Relaxed structures: Pnma GeSe(100) on Pna21 BeSiN2(010)

4 cells of GeSe(100) on 3 of BeSiN2(010), with [001] along [001]; the film is strained by +2.2% and −1.5% in the plane and −0.1% along its normal. The learned potential PET-MAD placed the film on the substrate, for up to three pairs of terminations. DFT then relaxed up to 6 Å on each side of the interface, with the rest of the substrate held and the rest of the film rigid, and the same atoms of each slab alone.

The interface (36 Be, 40 Ge, 72 N, 40 Se and 36 Si atoms), relaxed in r2SCAN+rVV10:
224
Lattice="4.6722 0 0 0 14.9084 0 0 0 57.6" pbc="T T F"
N 0.585 2.895 7.21
N 0.585 7.865 7.21
N 0.585 12.834 7.21
N 2.971 4.52 7.276
N 2.971 9.489 7.276
N 2.971 14.459 7.276
Si 2.186 3.055 7.439
Be 4.576 4.339 7.432
Si 2.186 8.024 7.439
Be 4.576 9.309 7.432
Si 2.186 12.994 7.439
Be 4.576 14.278 7.432
Be 0.004 2.042 8.55
Be 0.004 7.011 8.55
Be 0.004 11.981 8.55
Si 2.341 0.423 8.622
N 2.92 2.042 8.599
Si 2.341 5.393 8.622
N 2.92 7.012 8.599
Si 2.341 10.362 8.622
N 2.92 11.981 8.599
N 0.595 0.374 8.65
N 0.595 5.344 8.65
N 0.595 10.313 8.65
N 0.569 2.905 10.102
Be 2.33 2.905 10.123
Si 0.003 4.543 10.093
N 2.925 4.585 10.067
N 0.569 7.874 10.102
Be 2.33 7.875 10.123
Si 0.003 9.512 10.093
N 2.925 9.555 10.067
N 0.569 12.844 10.102
Be 2.33 12.844 10.123
Si 0.003 14.482 10.093
N 2.925 14.524 10.067
N 0.564 0.425 11.495
Be 2.338 0.41 11.508
Si 0.003 2.063 11.509
N 2.926 2.091 11.526
N 0.564 5.394 11.495
Be 2.338 5.38 11.508
Si 0.003 7.032 11.509
N 2.926 7.06 11.526
Be 2.338 10.349 11.508
N 0.564 10.364 11.495
Si 0.003 12.002 11.509
N 2.926 12.03 11.526
N 0.59 2.878 12.927
Si 2.339 2.907 12.944
Be 0.002 4.559 12.945
N 0.59 7.848 12.927
Si 2.339 7.876 12.944
Be 0.002 9.529 12.945
N 0.59 12.818 12.927
Si 2.339 12.845 12.944
Be 0.002 14.498 12.945
N 2.9 4.547 12.962
N 2.9 9.517 12.962
N 2.9 14.486 12.962
N 0.59 0.394 14.395
Si 2.339 0.422 14.378
Be 0.002 2.075 14.377
N 2.9 2.062 14.361
N 0.59 5.363 14.395
Si 2.339 5.391 14.378
Be 0.002 7.044 14.377
N 2.9 7.032 14.361
N 0.59 10.333 14.395
Si 2.339 10.361 14.378
Be 0.002 12.014 14.377
N 2.9 12.001 14.361
N 0.564 2.907 15.831
Be 2.338 2.895 15.815
Si 0.003 4.548 15.814
N 2.926 4.576 15.796
N 0.564 7.876 15.831
Be 2.338 7.864 15.815
Si 0.003 9.517 15.814
N 2.926 9.545 15.796
N 0.564 12.846 15.831
Be 2.338 12.834 15.815
Si 0.003 14.486 15.814
N 2.926 14.515 15.796
N 0.564 0.422 17.23
Be 2.338 0.41 17.247
Si 0.003 2.063 17.248
N 0.564 5.392 17.23
Be 2.338 5.38 17.247
Si 0.003 7.032 17.248
Be 2.338 10.349 17.247
N 0.564 10.361 17.23
Si 0.003 12.002 17.248
N 2.926 2.091 17.265
N 2.926 7.06 17.265
N 2.926 12.03 17.265
N 0.588 2.881 18.672
Si 2.338 2.913 18.687
Be 0.002 4.559 18.687
N 2.901 4.552 18.702
N 0.59 7.844 18.673
Si 2.342 7.874 18.691
Be 0.004 9.526 18.692
N 2.904 9.516 18.704
N 0.589 12.816 18.663
Si 2.336 12.847 18.679
Be 0.001 14.496 18.66
N 2.904 14.485 18.675
N 0.583 0.394 20.071
Si 2.329 0.432 20.07
N 2.895 2.07 20.11
Be 4.669 2.066 20.123
N 0.584 5.351 20.133
Si 2.338 5.396 20.118
N 2.903 7.04 20.108
Be 4.666 7.039 20.103
N 0.589 10.324 20.126
Si 2.336 10.367 20.108
Be 0.002 12.002 20.114
N 2.899 12.009 20.099
Si 0.01 14.482 21.499
N 2.933 14.516 21.485
N 0.555 2.897 21.634
Be 2.328 2.91 21.621
Si 0.006 4.529 21.583
N 2.925 4.569 21.553
N 0.586 7.936 21.631
Si 0.015 9.573 21.606
N 2.936 9.608 21.572
N 0.558 12.853 21.551
Be 2.334 12.872 21.553
Be 2.339 7.922 21.673
Be 2.275 0.503 22.725
N 0.638 0.402 22.828
Be 2.258 5.583 22.782
Si 4.544 6.914 22.809
Be 2.254 10.592 22.767
N 0.643 5.425 22.908
N 0.636 10.466 22.925
N 2.925 2.042 23.048
Si 4.654 1.958 23.018
N 2.929 7.039 22.977
Si 4.665 12.048 23.016
N 2.925 12.126 23.058
Ge 1.766 12.812 24.527
Ge 1.78 2.166 24.64
Se 2.64 14.86 25.501
Se 2.68 4.009 25.851
Ge 0.748 5.767 25.938
Ge 0.726 9.285 25.88
Se 2.557 11.082 26.038
Se 2.533 7.523 26.269
Se 0.205 1.846 28.012
Se 0.189 13.145 28.099
Se 0.175 5.571 28.386
Se 0.14 9.433 28.353
Ge 3.21 3.572 28.502
Ge 3.178 11.441 28.63
Ge 3.159 7.511 28.714
Ge 3.474 0.057 28.931
Ge 1.902 1.928 31.204
Ge 1.902 5.655 31.204
Ge 1.902 9.383 31.204
Ge 1.902 13.11 31.204
Se 0.191 0.058 31.486
Se 0.191 3.785 31.486
Se 0.191 7.512 31.486
Se 0.191 11.239 31.486
Se 2.526 1.923 33.698
Se 2.526 5.65 33.698
Se 2.526 9.377 33.698
Se 2.526 13.104 33.698
Ge 4.235 0.064 33.98
Ge 4.235 3.791 33.98
Ge 4.235 7.518 33.98
Ge 4.235 11.245 33.98
Ge 0.692 1.914 36.651
Ge 0.692 5.641 36.651
Ge 0.692 9.368 36.651
Ge 0.692 13.095 36.651
Se 2.4 0.057 36.933
Se 2.4 3.784 36.933
Se 2.4 7.511 36.933
Se 2.4 11.238 36.933
Se 0.061 1.921 39.143
Se 0.061 5.648 39.143
Se 0.061 9.375 39.143
Se 0.061 13.102 39.143
Ge 3.024 0.05 39.425
Ge 3.024 3.777 39.425
Ge 3.024 7.504 39.425
Ge 3.024 11.232 39.425
Ge 1.902 1.928 42.097
Ge 1.902 5.655 42.097
Ge 1.902 9.383 42.097
Ge 1.902 13.11 42.097
Se 0.191 0.058 42.379
Se 0.191 3.785 42.379
Se 0.191 7.512 42.379
Se 0.191 11.239 42.379
Se 2.526 1.923 44.591
Se 2.526 5.65 44.591
Se 2.526 9.377 44.591
Se 2.526 13.104 44.591
Ge 4.235 0.064 44.873
Ge 4.235 3.791 44.873
Ge 4.235 7.518 44.873
Ge 4.235 11.245 44.873
Ge 0.694 1.93 47.664
Ge 0.694 5.657 47.664
Ge 0.694 9.384 47.664
Ge 0.694 13.111 47.664
Se 2.415 0.065 47.897
Se 2.415 3.793 47.897
Se 2.415 7.52 47.897
Se 2.415 11.247 47.897
Se 0.066 1.927 50.134
Se 0.066 5.655 50.134
Se 0.066 9.382 50.134
Se 0.066 13.109 50.134
Ge 3.015 0.064 50.366
Ge 3.015 3.791 50.366
Ge 3.015 7.518 50.366
Ge 3.015 11.245 50.366

The strained slab of Pnma GeSe(100) alone (40 Ge and 40 Se atoms), relaxed in r2SCAN+rVV10:
80
Lattice="4.6722 0 0 0 14.9084 0 0 0 38.4" pbc="T T F"
Ge 0.587 1.916 6.874
Ge 0.588 5.642 6.874
Ge 0.586 9.368 6.873
Ge 0.586 13.094 6.872
Se 2.308 0.051 7.103
Se 2.309 3.777 7.105
Se 2.31 7.506 7.104
Se 2.308 11.232 7.104
Se 4.658 1.916 9.341
Se 4.658 5.643 9.343
Se 4.658 9.371 9.342
Se 4.657 13.097 9.341
Ge 2.936 0.055 9.573
Ge 2.935 3.782 9.574
Ge 2.936 7.51 9.573
Ge 2.935 11.236 9.574
Ge 1.806 1.911 12.366
Ge 1.806 5.638 12.366
Ge 1.806 9.365 12.366
Ge 1.806 13.092 12.366
Se 0.095 0.041 12.649
Se 0.095 3.768 12.649
Se 0.095 7.495 12.649
Se 0.095 11.222 12.649
Se 2.43 1.905 14.86
Se 2.43 5.632 14.86
Se 2.43 9.359 14.86
Se 2.43 13.086 14.86
Ge 4.139 0.047 15.142
Ge 4.139 3.774 15.142
Ge 4.139 7.501 15.142
Ge 4.139 11.228 15.142
Ge 0.595 1.897 17.814
Ge 0.595 5.624 17.814
Ge 0.595 9.351 17.814
Ge 0.595 13.078 17.814
Se 2.304 0.04 18.095
Se 2.304 3.767 18.095
Se 2.304 7.494 18.095
Se 2.304 11.221 18.095
Se 4.637 1.903 20.305
Se 4.637 5.63 20.305
Se 4.637 9.357 20.305
Se 4.637 13.085 20.305
Ge 2.928 0.033 20.587
Ge 2.928 3.76 20.587
Ge 2.928 7.487 20.587
Ge 2.928 11.214 20.587
Ge 1.806 1.911 23.259
Ge 1.806 5.638 23.259
Ge 1.806 9.365 23.259
Ge 1.806 13.092 23.259
Se 0.095 0.041 23.541
Se 0.095 3.768 23.541
Se 0.095 7.495 23.541
Se 0.095 11.222 23.541
Se 2.43 1.905 25.753
Se 2.43 5.632 25.753
Se 2.43 9.359 25.753
Se 2.43 13.086 25.753
Ge 4.139 0.047 26.035
Ge 4.139 3.774 26.035
Ge 4.139 7.501 26.035
Ge 4.139 11.228 26.035
Ge 0.597 1.913 28.826
Ge 0.597 5.64 28.826
Ge 0.597 9.367 28.826
Ge 0.597 13.094 28.826
Se 2.319 0.048 29.06
Se 2.319 3.775 29.06
Se 2.319 7.502 29.06
Se 2.319 11.229 29.06
Se 4.642 1.91 31.297
Se 4.642 5.637 31.297
Se 4.642 9.364 31.297
Se 4.642 13.091 31.297
Ge 2.919 0.046 31.528
Ge 2.919 3.773 31.528
Ge 2.919 7.5 31.528
Ge 2.919 11.227 31.528

The interface (36 Be, 40 Ge, 72 N, 40 Se and 36 Si atoms), relaxed in r2SCAN+rVV10:
224
Lattice="4.6722 0 0 0 14.9084 0 0 0 57.6" pbc="T T F"
N 0.619 0.455 7.315
N 2.988 2.101 7.251
N 0.619 5.425 7.315
N 2.988 7.07 7.251
N 0.619 10.394 7.315
N 2.988 12.04 7.251
Si 2.255 0.672 7.504
Be 4.55 1.942 7.459
Si 2.255 5.641 7.504
Be 4.55 6.911 7.459
Si 2.255 10.611 7.504
Be 4.55 11.881 7.459
Be 2.351 2.931 8.605
N 2.936 4.565 8.647
Be 2.351 7.9 8.605
N 2.936 9.535 8.647
Be 2.351 12.87 8.605
N 2.936 14.504 8.647
N 0.571 2.904 8.696
Si 0.01 4.538 8.658
N 0.571 7.874 8.696
Si 0.01 9.508 8.658
N 0.571 12.843 8.696
Si 0.01 14.477 8.658
N 0.56 0.411 10.106
Si 0.004 2.058 10.13
N 2.931 2.089 10.143
N 0.56 5.381 10.106
Si 0.004 7.027 10.13
N 2.931 7.059 10.143
N 0.56 10.35 10.106
Si 0.004 11.996 10.13
N 2.931 12.028 10.143
Be 2.334 0.413 10.164
Be 2.334 5.383 10.164
Be 2.334 10.352 10.164
N 0.593 2.878 11.537
N 0.593 7.847 11.537
N 0.593 12.816 11.537
Si 2.339 2.907 11.552
N 2.9 4.547 11.569
Be 0.002 4.559 11.553
Si 2.339 7.876 11.552
Be 0.002 9.529 11.553
N 2.9 9.517 11.569
Si 2.339 12.845 11.552
Be 0.002 14.498 11.553
N 2.9 14.486 11.569
N 0.59 0.394 13.003
Si 2.339 0.422 12.986
Be 0.002 2.075 12.984
N 2.9 2.062 12.968
N 0.59 5.363 13.003
Si 2.339 5.391 12.986
Be 0.002 7.044 12.984
N 2.9 7.032 12.968
N 0.59 10.333 13.003
Si 2.339 10.361 12.986
Be 0.002 12.014 12.984
N 2.9 12.001 12.968
N 0.564 2.907 14.439
Be 2.338 2.895 14.422
Si 0.003 4.548 14.421
N 2.926 4.576 14.404
N 0.564 7.876 14.439
Be 2.338 7.864 14.422
Si 0.003 9.517 14.421
N 2.926 9.545 14.404
N 0.564 12.846 14.439
Be 2.338 12.834 14.422
Si 0.003 14.486 14.421
N 2.926 14.515 14.404
N 0.564 0.422 15.837
N 0.564 5.392 15.837
N 0.564 10.361 15.837
Be 2.338 0.41 15.854
Si 0.003 2.063 15.855
N 2.926 2.091 15.872
Be 2.338 5.38 15.854
Si 0.003 7.032 15.855
N 2.926 7.06 15.872
Be 2.338 10.349 15.854
Si 0.003 12.002 15.855
N 2.926 12.03 15.872
N 0.59 2.878 17.273
Si 2.339 2.907 17.29
N 2.9 4.547 17.308
Be 0.002 4.559 17.291
N 0.59 7.848 17.273
Si 2.339 7.876 17.29
Be 0.002 9.529 17.291
N 2.9 9.517 17.308
N 0.59 12.818 17.273
Si 2.339 12.845 17.29
Be 0.002 14.498 17.291
N 2.9 14.486 17.308
N 0.592 0.396 18.717
Si 2.341 0.424 18.722
N 2.898 2.064 18.711
Be 4.67 2.079 18.716
N 0.59 5.367 18.738
Si 2.341 5.386 18.735
Be 0.004 7.039 18.723
N 2.902 7.032 18.711
N 0.594 10.33 18.736
Si 2.343 10.362 18.727
Be 0.002 12.009 18.719
N 2.901 12.003 18.716
Si 0 4.543 20.148
Be 2.336 7.865 20.13
Si 0.009 9.513 20.149
N 2.932 9.547 20.144
Si 0.007 14.478 20.115
N 2.931 14.511 20.136
N 0.549 2.898 20.151
Be 2.324 2.899 20.172
N 2.925 4.577 20.153
N 0.563 7.865 20.176
N 0.557 12.83 20.155
Be 2.331 12.844 20.172
N 0.591 0.432 21.527
Be 2.357 0.446 21.625
Si 4.66 2.063 21.592
N 0.573 5.389 21.585
Si 0.021 7.019 21.625
N 0.589 10.366 21.576
Si 0.013 12 21.61
N 2.913 2.068 21.651
Be 2.346 5.365 21.716
N 2.945 7.035 21.659
Be 2.36 10.4 21.663
N 2.937 12.031 21.696
Be 4.626 14.356 22.682
Be 4.542 4.411 22.786
Si 2.274 8.119 22.795
Be 4.585 9.423 22.821
N 0.578 2.935 22.919
N 0.617 12.892 22.925
Si 2.265 2.992 23.004
N 0.636 7.923 22.959
N 3.011 9.559 23.035
Si 2.297 12.966 23.036
N 3.01 14.516 22.994
N 2.971 4.512 23.064
Ge 3.802 14.906 24.823
Se 2.385 2.014 25.256
Se 2.512 12.733 25.432
Ge 4.057 3.886 25.486
Ge 4.185 10.872 25.548
Ge 4.051 7.322 25.905
Se 2.242 5.566 26.099
Se 2.342 9.18 26.127
Se 4.617 11.134 28.123
Se 4.534 14.835 28.079
Se 4.576 3.591 28.176
Se 0.026 7.364 28.366
Ge 1.679 5.403 28.541
Ge 1.71 9.296 28.552
Ge 1.324 1.714 28.898
Ge 1.343 13.068 28.856
Ge 2.902 3.638 31.136
Ge 2.902 7.365 31.136
Ge 2.902 11.092 31.136
Ge 2.902 14.819 31.136
Se 4.613 1.768 31.419
Se 4.613 5.495 31.419
Se 4.613 9.222 31.419
Se 4.613 12.949 31.419
Se 2.278 3.632 33.63
Se 2.278 7.359 33.63
Se 2.278 11.086 33.63
Se 2.278 14.813 33.63
Ge 0.568 1.774 33.912
Ge 0.568 5.501 33.912
Ge 0.568 9.228 33.912
Ge 0.568 12.955 33.912
Ge 4.112 3.624 36.583
Ge 4.112 7.351 36.583
Ge 4.112 11.078 36.583
Ge 4.112 14.805 36.583
Se 2.403 1.766 36.865
Se 2.403 5.494 36.865
Se 2.403 9.221 36.865
Se 2.403 12.948 36.865
Se 0.07 3.63 39.075
Se 0.07 7.357 39.075
Se 0.07 11.084 39.075
Se 0.07 14.811 39.075
Ge 1.78 1.76 39.358
Ge 1.78 5.487 39.358
Ge 1.78 9.214 39.358
Ge 1.78 12.941 39.358
Ge 2.902 3.638 42.029
Ge 2.902 7.365 42.029
Ge 2.902 11.092 42.029
Ge 2.902 14.819 42.029
Se 4.613 1.768 42.311
Se 4.613 5.495 42.311
Se 4.613 9.222 42.311
Se 4.613 12.949 42.311
Se 2.278 3.632 44.523
Se 2.278 7.359 44.523
Se 2.278 11.086 44.523
Se 2.278 14.813 44.523
Ge 0.568 1.774 44.805
Ge 0.568 5.501 44.805
Ge 0.568 9.228 44.805
Ge 0.568 12.955 44.805
Ge 4.11 3.64 47.596
Ge 4.11 7.367 47.596
Ge 4.11 11.094 47.596
Ge 4.11 14.821 47.596
Se 2.389 1.775 47.83
Se 2.389 5.502 47.83
Se 2.389 9.229 47.83
Se 2.389 12.956 47.83
Se 0.066 3.637 50.067
Se 0.066 7.364 50.067
Se 0.066 11.091 50.067
Se 0.066 14.818 50.067
Ge 1.789 1.773 50.298
Ge 1.789 5.5 50.298
Ge 1.789 9.227 50.298
Ge 1.789 12.954 50.298
